Relaxed structures: amorphous Ni50W38Ir12

A learned potential made each cell by melting and quenching, and DFT then relaxed it at 0 K.

A cell of the glass, with its volume free (12 Ir, 50 Ni and 38 W atoms), relaxed in r2SCAN:
100
Lattice="10.9658 0 0 0 10.9658 0 0 0 10.9658" pbc="T T T"
Ni 8.824 0.251 0.014
Ni 0.019 7.369 0.027
Ir 8.476 6.418 0.094
W 10.501 2.01 0.224
Ni 6.116 5.333 0.189
W 6.367 1.086 0.308
Ni 10.325 4.608 0.315
Ni 1.672 3.716 0.4
Ir 0.351 10.323 0.499
Ni 2.302 8.523 0.746
Ni 4.008 1.966 0.87
W 9.093 8.75 0.966
Ni 3.87 4.484 1.223
W 4.191 7.016 1.26
Ni 6.04 3.279 1.355
W 1.693 1.495 1.471
W 1.616 5.907 1.543
W 6.596 7.801 1.489
Ir 8.332 2.021 1.901
W 8.157 4.627 1.909
Ir 7.149 10.25 1.885
Ni 10.096 6.116 2.193
W 4.39 9.9 2.28
W 0.253 8.329 2.371
W 10.782 3.484 2.524
Ni 1.875 10.225 2.508
W 10.109 0.25 2.614
Ni 5.706 1.294 2.648
Ir 5.884 5.444 2.717
Ni 2.219 3.53 3.074
Ni 3.393 1.206 3.212
Ni 2.5 7.927 3.181
Ni 3.396 5.627 3.388
W 4.588 3.323 3.512
Ni 8.965 9.264 3.569
W 4.899 7.709 3.838
Ni 7.162 3.117 3.926
Ir 0.981 1.177 4.025
W 7.65 0.583 4.068
W 0.983 5.705 4.161
W 7.578 6.679 4.216
Ni 6.672 9.165 4.243
Ni 10.012 7.212 4.287
Ni 9.547 2.179 4.407
Ir 9.4 4.748 4.411
W 2.984 10.154 4.684
Ni 5.284 0.444 4.818
W 0.496 9.364 4.785
Ni 0.729 3.333 5.103
Ni 5.123 5.523 5.122
W 3.023 7.055 5.543
Ni 9.631 10.934 5.518
Ni 3.226 1.532 5.704
Ir 5.396 3.011 5.836
W 2.92 4.257 5.889
W 7.343 4.598 6.024
W 8.963 8.542 6.034
Ni 7.206 10.31 6.143
Ni 0.439 7.302 6.187
W 4.767 9.3 6.261
Ni 1.161 0.291 6.373
W 7.924 1.873 6.507
W 6.501 7.313 6.607
Ni 10.405 2.019 6.786
Ni 9.16 6.168 6.752
Ni 2.145 8.96 6.823
W 0.355 4.891 7.009
W 5.487 0.819 7.222
Ni 10.871 9.514 7.339
Ni 1.708 2.424 7.363
W 4.789 5.331 7.632
Ni 8.989 3.807 7.708
Ni 4.009 2.65 7.846
Ir 2.224 6.497 7.891
W 2.996 0.026 8.02
W 8.787 10.615 8.035
Ni 6.437 3.221 8.242
Ni 6.292 9.573 8.3
Ni 10.799 7.373 8.448
W 8.336 7.967 8.543
Ir 4.07 8.289 8.47
W 7.356 5.44 8.717
Ni 2.571 4.236 8.75
Ir 0.537 0.444 8.98
Ni 9.27 1.808 8.953
Ni 7.061 1.039 9.065
W 0.238 3.379 9.131
Ni 9.792 5.465 9.154
W 1.647 8.825 9.361
Ni 4.653 0.986 9.604
Ni 10.049 9.335 9.671
Ni 2.483 2.057 9.8
Ir 6.049 7.394 9.8
W 4.765 3.542 10.034
Ni 1.184 5.674 9.982
Ni 3.746 5.898 10.02
Ni 7.338 9.561 10.339
W 8.017 3.402 10.415
W 4.813 9.545 10.731
Ni 2.741 10.837 10.73

A cell of the glass, with its volume free (12 Ir, 50 Ni and 38 W atoms), relaxed in r2SCAN:
100
Lattice="10.9726 0 0 0 10.9726 0 0 0 10.9726" pbc="T T T"
Ni 7.468 8.197 0.016
Ni 1.17 10.479 0.141
Ir 9.22 4.387 0.312
W 5.488 10.08 0.313
Ni 0.226 6.167 0.383
W 10.106 8.725 0.521
Ir 4.383 5.33 0.719
Ni 7.158 2.939 0.806
Ni 0.413 3.243 0.78
Ni 1.571 8.307 1.059
W 4.705 2.241 1.184
Ni 9.968 0.281 1.305
Ni 8.898 6.651 1.27
Ni 1.811 1.424 1.436
W 3.974 7.722 1.702
W 3.195 10.222 1.723
Ni 7.195 0.554 1.816
W 6.486 7.047 1.981
Ni 2.054 6.203 2.096
W 9.206 2.649 2.29
W 2.337 3.863 2.309
Ni 7.54 4.79 2.309
W 8.458 9.305 2.416
Ni 5.845 9.465 2.639
Ni 5.187 4.42 2.832
Ir 10.71 4.743 2.768
W 10.924 7.401 2.819
W 0.471 10.071 2.867
Ni 5.029 0.68 2.981
Ni 0.516 2.249 3.299
W 6.749 2.466 3.358
Ni 8.593 6.742 3.649
Ni 2.327 8.203 3.567
Ir 9.307 0.6 3.721
Ir 2.482 0.591 3.756
W 3.869 2.727 3.99
Ni 4.866 7.786 3.993
Ni 6.299 5.989 4.171
Ni 6.96 0.001 4.338
Ni 8.457 4.164 4.344
W 3.458 5.73 4.33
W 7.261 8.528 4.575
W 1.44 4.252 4.828
Ir 9.97 8.799 4.82
W 4.441 10.043 4.792
Ni 10.133 5.684 5.067
W 0.273 0.705 5.448
Ni 5.424 1.525 5.409
Ni 10.34 2.99 5.401
W 6.308 3.928 5.575
W 0.999 7.065 5.584
W 1.832 9.645 5.664
Ni 3.451 7.822 5.824
W 8.007 2.023 6.04
Ni 8.839 10.709 6.109
Ir 7.679 6.241 6.154
Ir 3.113 0.928 6.334
W 3.708 3.645 6.415
Ir 5.049 5.985 6.522
Ni 5.72 8.33 6.485
W 6.23 10.693 6.79
Ni 0.4 4.832 6.945
Ni 8.007 8.708 6.944
Ni 2.61 5.923 7.01
Ni 1.324 2.59 7.106
W 9.018 4.266 7.086
Ni 9.843 7.05 7.169
W 10.763 9.43 7.275
Ni 3.883 9.711 7.35
W 10.157 1.557 7.816
Ir 5.868 2.178 7.823
Ni 1.997 8.177 7.769
Ni 6.667 4.643 8.028
Ni 4.238 7.585 8.332
W 1.703 10.909 8.343
Ir 7.965 0.499 8.535
W 3.414 2.197 8.623
Ni 2.105 4.341 8.597
W 6.845 6.986 8.559
Ni 0.637 6.32 8.7
Ni 4.783 0.14 8.961
W 4.369 5.235 8.97
Ni 6.31 9.288 8.964
W 8.923 8.926 9.111
W 7.995 3.062 9.221
W 10.723 3.905 9.273
W 9.296 6.457 9.639
Ni 0.664 8.558 9.641
Ni 10.365 10.837 9.638
Ni 1.044 1.814 9.817
W 3.227 9.18 10.033
Ni 5.464 3.41 10.086
W 2.53 6.579 10.287
Ni 6.34 1.227 10.4
Ni 5.187 7.474 10.501
Ni 3.24 0.758 10.65
Ni 9.559 1.907 10.653
Ir 2.8 3.391 10.813
W 6.873 5.427 10.766
Ni 8.145 10.529 10.852

A cell of the glass, with its volume free (12 Ir, 50 Ni and 38 W atoms), relaxed in r2SCAN:
100
Lattice="10.9649 0 0 0 10.9649 0 0 0 10.9649" pbc="T T T"
Ni 6.997 4.626 0.01
W 1.908 6.888 0.115
W 6.951 10.886 0.14
Ni 0.074 5.197 0.288
Ni 0.9 2.196 0.542
Ir 2.442 4.364 0.573
W 9.512 1.032 0.848
W 6.729 7.175 0.914
W 4.086 10.522 0.871
Ni 4.022 7.818 1.019
Ir 8.713 9.01 1.216
W 3.209 1.954 1.252
Ni 1.887 9.15 1.337
W 7.466 2.672 1.423
Ni 5.03 3.585 1.534
W 10.736 7.534 1.731
Ni 6.096 9.361 1.917
Ir 10.229 3.258 1.985
W 8.831 5.318 2.007
Ni 10.931 10.283 2.108
Ni 6.346 5.32 2.434
Ni 3.769 5.549 2.367
Ni 0.751 5.359 2.491
W 5.522 1.106 2.618
Ni 1.568 3.093 2.737
Ni 2.209 7.213 2.745
Ir 7.939 0.163 2.78
Ni 3.669 9.212 2.994
Ni 5.195 7.381 3.111
Ni 7.715 7.451 3.245
W 2.559 0.499 3.347
W 0.042 1.214 3.544
Ir 3.806 3.162 3.739
Ni 6.282 3.303 3.707
W 9.481 9.163 3.768
W 8.577 2.592 3.904
Ni 10.095 6.641 3.877
W 1.187 8.943 4.103
Ni 5.682 9.994 4.22
W 10.545 4.299 4.49
W 7.801 5.237 4.634
W 2.041 5.357 4.595
W 4.952 5.365 4.628
Ni 3.388 7.489 4.936
Ni 6.663 1.158 5.041
Ni 1.741 2.669 5.045
Ni 9.103 0.521 5.102
Ni 3.473 9.953 5.231
W 4.118 1.404 5.524
Ir 5.919 7.624 5.481
Ir 1.207 0.306 5.734
Ir 8.656 7.525 5.746
W 7.612 9.796 5.848
Ni 10.508 2.265 5.882
Ni 10.355 9.61 6.026
Ni 5.719 3.426 6.091
W 0.258 6.993 6.094
Ni 3.407 4.057 6.284
W 8.139 3.085 6.474
Ni 5.459 10.493 6.605
Ni 9.471 5.163 6.715
Ir 1.826 8.859 6.701
Ir 0.916 4.381 6.87
Ni 7.027 5.508 6.911
Ni 2.502 6.362 7.078
Ni 4.811 5.913 7.228
W 4.281 8.432 7.326
W 9.395 0.633 7.525
Ni 6.504 1.549 7.501
Ni 3.133 10.881 7.465
W 1.503 2.006 7.619
Ni 6.757 8.241 7.727
Ir 4.114 2.288 8.004
Ni 10.026 3.157 8.103
W 9.821 8.594 8.141
Ni 8.545 6.709 8.209
Ni 7.384 10.424 8.38
W 0.669 10.468 8.422
W 5.84 4.051 8.652
Ni 1.139 7.598 8.719
Ni 8.214 4.489 8.823
W 10.772 5.651 8.84
W 3.088 4.54 8.854
W 5.016 10.9 8.997
Ni 3.675 6.969 9.179
Ni 6.472 6.408 9.317
W 7.962 1.937 9.511
Ni 10.662 1.524 9.597
Ni 0.969 3.616 9.585
Ir 2.689 1.065 9.834
W 2.733 9.296 9.837
Ni 7.88 8.58 9.861
Ni 9.315 10.481 9.872
W 5.452 8.662 10.082
W 5.402 2.11 10.527
Ni 10.887 8.617 10.499
Ni 9.413 3.606 10.613
W 8.905 6.473 10.639
W 4.648 5.495 10.899
Ni 0.793 10.817 10.962

A cell of the glass, with its volume free (12 Ir, 50 Ni and 38 W atoms), relaxed in r2SCAN:
100
Lattice="10.971 0 0 0 10.971 0 0 0 10.971" pbc="T T T"
Ni 2.076 4.934 0.16
W 6.139 10.269 0.321
Ir 10.867 6.196 0.595
Ir 4.391 8.282 0.592
Ni 2.452 9.897 0.741
Ni 8.622 3.026 0.797
Ni 6.228 4.245 0.789
W 0.086 10.691 0.829
W 2.23 1.664 1.028
Ni 8.592 7.395 1.059
Ir 8.588 9.835 1.362
W 4.172 5.817 1.486
W 4.943 2.204 1.62
W 0.155 3.799 1.595
Ni 7.197 1.223 1.727
Ni 6.992 5.949 2.129
W 0.613 8.3 2.148
Ni 6.327 8.524 2.111
Ni 2.774 3.803 2.214
Ni 1.771 6.093 2.284
W 4.454 10.668 2.294
Ni 9.752 1.276 2.406
W 9.455 5.557 2.743
W 7.583 3.431 2.903
W 1.641 0.011 2.969
W 3.289 8.412 3.012
Ir 5.161 4.196 3.3
Ni 0.999 2.343 3.431
Ni 10.115 9.92 3.369
W 7.512 10.499 3.517
Ni 3.352 1.778 3.551
Ni 5.419 6.843 3.665
W 7.987 7.679 3.651
Ni 5.786 1.505 3.864
Ni 9.813 3.292 3.861
Ni 3.386 5.859 3.957
Ni 0.531 5.188 4.273
Ni 7.193 5.373 4.398
Ir 10.343 7.559 4.405
Ni 8.133 1.613 4.494
Ni 1.76 7.261 4.536
W 5.723 9.129 4.632
W 2.561 3.791 4.709
W 10.373 0.902 5.03
Ir 1.19 9.628 4.994
W 3.783 10.675 5.114
Ni 6.657 3.25 5.327
Ni 9.342 5.158 5.33
Ni 0.344 3.172 5.638
Ni 4.032 7.563 5.64
W 8.917 9.564 5.645
Ni 6.711 7.198 5.761
Ir 4.396 2.508 5.869
W 4.926 5.134 5.874
W 6.329 0.38 6.085
W 1.821 1.182 6.066
Ni 2.378 5.836 6.304
W 8.82 3.006 6.477
Ni 9.055 7.058 6.707
Ni 7.195 5.049 6.811
W 0.634 7.824 6.811
Ni 0.04 10.526 7.049
W 0.149 5.093 7.075
Ni 2.204 3.501 7.165
Ni 4.741 9.393 7.185
Ni 2.369 9.976 7.278
W 7.17 8.926 7.411
W 8.589 0.546 7.563
Ni 6.528 2.472 7.67
Ni 5.531 6.758 7.72
W 3.959 1.053 7.842
W 0.051 2.052 7.994
W 3.152 7.52 8.019
Ni 9.604 8.892 8.113
Ni 4.36 3.751 8.23
Ni 8.988 5.088 8.213
Ir 6.104 0.034 8.804
Ni 1.881 5.572 8.781
Ni 7.833 7.017 8.913
Ir 8.685 2.906 9.119
W 10.442 6.795 9.062
Ni 1.054 8.951 9.067
W 6.437 4.772 9.179
Ni 10.366 10.743 9.332
Ni 5.788 8.448 9.426
Ir 1.766 0.498 9.546
W 2.187 3.011 9.524
W 3.609 9.651 9.475
Ni 10.915 4.321 9.615
Ir 4.228 6.094 9.841
Ni 8.063 9.334 9.847
W 6.351 2.266 10.199
Ni 4.146 0.965 10.498
W 8.473 0.725 10.551
Ir 10.733 2.052 10.746
Ni 4.128 3.643 10.765
W 8.532 5.205 10.791
W 2.002 7.499 10.831
Ni 10.284 8.596 10.759
Ni 6.415 6.687 10.969

A cell of the glass, with its volume free (12 Ir, 50 Ni and 38 W atoms), relaxed in r2SCAN:
100
Lattice="10.9583 0 0 0 10.9583 0 0 0 10.9583" pbc="T T T"
Ni 1.499 3.779 0.233
Ni 4.286 3.894 0.194
W 10.19 2.006 0.339
Ni 6.308 10.517 0.257
W 1.679 0.89 0.355
Ni 10.262 10.543 0.474
Ni 8.169 4.021 0.716
Ni 2.426 8.023 0.653
Ni 7.669 1.682 0.929
Ni 4.203 1.582 1.137
W 3.666 10.2 1.215
W 5.781 5.571 1.357
Ir 2.799 5.705 1.365
Ir 8.332 6.509 1.524
Ni 0.458 6.883 1.518
W 10.356 4.724 1.598
Ni 6.563 8.448 1.589
Ni 9.698 8.564 1.749
Ni 5.967 3.152 1.77
W 1.128 9.623 1.951
W 8.406 10.617 2.141
Ni 0.85 2.754 2.224
Ni 4.274 7.703 2.17
W 3.341 3.516 2.55
Ni 10.85 0.634 2.578
Ni 9.338 2.564 2.562
Ir 5.837 10.709 2.688
Ni 2.409 0.984 2.892
Ni 7.952 4.493 3.026
Ni 1.259 4.978 3.148
Ni 6.486 6.539 3.417
W 7.233 1.765 3.467
W 1.826 7.55 3.512
Ni 8.004 8.407 3.511
Ni 4.67 1.792 3.663
Ir 3.363 9.756 3.747
W 10.08 6.847 3.775
W 3.84 5.922 3.946
Ni 10.017 9.603 3.925
W 5.809 4.16 4.108
Ni 10.147 4.324 4.14
W 5.588 8.628 4.143
W 1.309 2.721 4.586
W 9.856 1.305 4.688
W 1.129 10.529 4.787
W 8.076 5.753 5.201
Ni 5.335 10.784 5.237
Ni 8.276 3.275 5.287
W 7.881 10.626 5.277
Ir 3.7 3.581 5.4
Ir 3.136 0.972 5.538
Ni 0.43 8.146 5.53
Ir 1.468 5.239 5.577
Ir 6.108 2.125 5.807
Ir 5.612 6.713 5.835
Ni 8.83 8.184 5.8
Ir 3.03 7.902 5.876
Ni 10.518 3.397 6.325
Ni 10.199 6.167 6.391
Ni 10.143 10.106 6.366
Ni 6.455 8.927 6.492
Ir 0.509 1.141 6.845
W 6.327 4.518 6.861
W 3.544 5.574 7.098
W 4.005 9.968 7.065
W 8.844 1.38 7.199
Ni 2.076 3.035 7.237
Ni 1.457 9.59 7.288
Ni 6.356 0.223 7.604
Ni 1.45 7.048 7.554
W 4.352 1.927 7.69
W 8.763 4.382 7.795
Ni 8.343 9.67 7.814
W 7.949 6.977 7.925
W 0.515 4.829 8.102
W 10.345 8.101 8.137
Ni 6.805 2.519 8.169
Ni 2.28 0.653 8.421
Ni 5.539 6.54 8.363
Ni 3.481 7.971 8.498
Ni 4.837 4.077 8.794
W 6.193 9.024 8.941
W 10.65 10.728 8.972
Ni 0.643 2.351 9.195
Ni 2.617 4.413 9.224
Ir 4.458 10.884 9.504
W 8.106 0.369 9.686
Ni 8.511 2.753 9.682
W 6.887 4.745 9.783
W 2.104 9.578 9.808
Ni 3.195 2.254 9.926
Ni 10.277 4.146 10.088
W 1.191 6.348 10.061
W 9.429 6.358 10.199
W 5.827 2.071 10.297
W 4.103 6.229 10.27
W 8.521 8.888 10.385
Ni 6.72 7.103 10.46
Ni 0.064 8.47 10.681
Ni 4.654 8.542 10.73

A cell of the glass, with its volume free (12 Ir, 50 Ni and 38 W atoms), relaxed in r2SCAN:
100
Lattice="10.9537 0 0 0 10.9537 0 0 0 10.9537" pbc="T T T"
Ni 8.07 7.807 0.016
Ni 5.029 10.137 0.363
W 8.246 3.284 0.501
W 6.633 5.375 0.632
Ni 2.724 10.441 0.647
W 5.657 7.743 0.73
Ni 1.407 8.267 0.912
W 6.6 0.992 0.952
Ni 9.104 5.766 1.131
Ni 0.363 10.446 1.088
Ni 3.792 1.612 1.154
Ni 8.888 10.933 1.185
Ni 10.709 1.79 1.532
Ni 4.225 4.213 1.533
Ir 0.552 6.027 1.519
W 9.847 8.411 1.566
W 3.041 6.369 1.709
Ni 7.03 9.528 1.745
W 1.77 3.426 1.867
Ni 3.675 8.785 2.08
Ni 7.64 7.209 2.306
Ni 6.127 2.87 2.537
Ni 8.537 2.011 2.591
W 1.924 0.737 2.731
W 10.286 3.991 2.696
Ni 4.964 0.07 2.767
Ir 5.52 6.059 2.902
W 7.868 4.7 3.127
W 1.144 8.798 3.237
Ni 3.86 2.382 3.301
W 10.063 10.823 3.296
W 9.834 6.727 3.609
Ni 8.368 8.893 3.646
W 5.731 8.563 3.725
W 7.335 0.246 3.774
W 3.675 4.705 3.981
Ir 1.226 5.397 4.026
Ni 2.986 7.354 4.098
Ni 3.335 9.714 4.196
Ni 1.822 2.869 4.364
Ir 10.418 2.08 4.451
Ni 7.399 6.74 4.665
W 5.583 1.825 4.861
Ni 7.989 2.706 4.854
Ni 0.939 10.812 4.912
Ir 6.16 4.455 5.034
Ni 10.334 8.859 5.003
Ni 4.973 6.587 5.25
Ir 3.149 0.934 5.322
Ni 9.5 4.722 5.409
Ir 5.458 10.265 5.681
Ni 1.674 8.869 5.821
Ni 9.787 0.128 6.048
W 0.531 6.777 6.011
W 8.019 9.417 5.951
Ni 2.87 5.887 6.081
W 3.764 3.327 6.232
W 0.889 4.015 6.347
Ni 9.155 7.137 6.272
W 3.889 8.386 6.375
Ni 7.375 0.829 6.484
Ni 0.941 1.632 6.467
W 9.405 2.372 6.928
Ir 6.487 7.643 6.888
W 6.608 3.119 7.096
Ni 4.854 1.101 7.404
Ni 5.057 5.319 7.437
W 7.794 5.421 7.39
W 10.637 9.143 7.547
W 2.29 10.695 7.487
Ir 10.359 5.478 7.988
Ir 1.97 7.526 8.056
Ni 2.493 2.158 8.193
W 2.462 4.846 8.236
W 6.18 9.917 8.204
Ni 8.631 10.707 8.249
Ni 0.008 0.535 8.315
Ni 4.533 7.478 8.477
Ni 0.28 2.961 8.632
W 8.543 8.058 8.606
Ni 4.59 3.24 8.657
Ni 8.825 3.503 8.936
Ni 3.887 9.729 8.947
W 6.862 1.583 9.29
Ni 6.603 4.331 9.287
Ni 6.512 6.81 9.348
W 1.295 9.547 9.734
W 4.106 1.038 9.809
Ni 8.593 5.659 9.823
W 9.462 1.329 10.144
W 4.433 5.459 10.067
W 10.662 7.162 10.061
Ni 9.8 9.679 10.162
Ni 1.858 5.984 10.325
Ni 7.374 10.076 10.299
W 1.318 1.28 10.463
Ir 2.729 3.453 10.473
Ir 3.44 7.957 10.588
W 10.744 4.109 10.762
Ni 5.489 3.011 10.937
